Relaxed crystal structures

UGa2 (P6/mmm), relaxed in r2SCAN:
{"group": "P6/mmm", "cell": {"a": 4.241, "c": 4.1}, "sites": [["U", "1a", 0, 0, 0], ["Ga", "2d", "1/3", "2/3", 0.5]]}

UPd2Ga3 (P6/mmm), relaxed in r2SCAN:
{"group": "P6/mmm", "cell": {"a": 5.333, "c": 4.292}, "sites": [["U", "1a", 0, 0, 0], ["Pd", "2c", "1/3", "2/3", 0], ["Ga", "3g", 0.5, 0, 0.5]]}

Pt3Ga2Al3 (R-3m), relaxed in r2SCAN:
{"group": "R-3m", "cell": {"a": 4.175, "c": 26.286}, "sites": [["Al", "3a", 0, 0, 0], ["Ga", "6c", 0, 0, 0.2023], ["Pt", "6c", 0, 0, 0.3004], ["Al", "6c", 0, 0, 0.4039], ["Pt", "3b", 0, 0, 0.5]]}

Pt2AuGa4Al2 (P-3m1), relaxed in r2SCAN:
{"group": "P-3m1", "cell": {"a": 4.22, "c": 10.37}, "sites": [["Au", "1a", 0, 0, 0], ["Pt", "2d", "1/3", "2/3", 0.3375], ["Ga", "2d", "1/3", "2/3", 0.0917], ["Ga", "2c", 0, 0, 0.2633], ["Al", "2d", "1/3", "2/3", 0.5809]]}

URuGa (P-62m), no spin, relaxed in r2SCAN:
{"group": "P-62m", "cell": {"a": 6.885, "c": 3.93}, "sites": [["U", "3g", 0.5832, 0, 0.5], ["Ga", "3f", 0.2424, 0, 0], ["Ru", "2c", "1/3", "2/3", 0], ["Ru", "1b", 0, 0, 0.5]]}

Pt3Au2Ga6Al4 (R-3m), relaxed in r2SCAN:
{"group": "R-3m", "cell": {"a": 4.226, "c": 51.933}, "sites": [["Pt", "3a", 0, 0, 0], ["Al", "6c", 0, 0, 0.0489], ["Ga", "6c", 0, 0, 0.1499], ["Au", "6c", 0, 0, 0.2011], ["Ga", "6c", 0, 0, 0.2535], ["Al", "6c", 0, 0, 0.3491], ["Pt", "6c", 0, 0, 0.3978], ["Ga", "6c", 0, 0, 0.4468]]}

Pt3Au2Ga6Al4 (R-3m), relaxed in r2SCAN:
{"group": "R-3m", "cell": {"a": 4.197, "c": 52.47}, "sites": [["Pt", "3a", 0, 0, 0], ["Al", "6c", 0, 0, 0.049], ["Ga", "6c", 0, 0, 0.1509], ["Au", "6c", 0, 0, 0.2017], ["Al", "6c", 0, 0, 0.2526], ["Ga", "6c", 0, 0, 0.3498], ["Pt", "6c", 0, 0, 0.3984], ["Ga", "6c", 0, 0, 0.4463]]}

ThPdGa (P-62m), relaxed in r2SCAN:
{"group": "P-62m", "cell": {"a": 7.28, "c": 4.142}, "sites": [["Th", "3g", 0.5826, 0, 0.5], ["Ga", "3f", 0.2377, 0, 0], ["Pd", "2c", "1/3", "2/3", 0], ["Pd", "1b", 0, 0, 0.5]]}

Pt3Au2Ga6Al4 (I4/mmm), relaxed in r2SCAN:
{"group": "I4/mmm", "cell": {"a": 4.193, "c": 30.407}, "sites": [["Pt", "2a", 0, 0, 0], ["Pt", "4e", 0, 0, 0.4036], ["Au", "4e", 0, 0, 0.198], ["Al", "8g", 0, 0.5, 0.0484], ["Ga", "8g", 0, 0.5, 0.1451], ["Ga", "4d", 0, 0.5, 0.25]]}

Pt3Au2Ga6Al4 (Immm), relaxed in r2SCAN:
{"group": "Immm", "cell": {"a": 4.203, "b": 6.031, "c": 21.049}, "sites": [["Pt", "2a", 0, 0, 0], ["Pt", "4i", 0, 0, 0.2028], ["Au", "4i", 0, 0, 0.3983], ["Ga", "4h", 0, 0.2587, 0.5], ["Al", "8l", 0, 0.2567, 0.2974], ["Ga", "8l", 0, 0.2376, 0.1017]]}
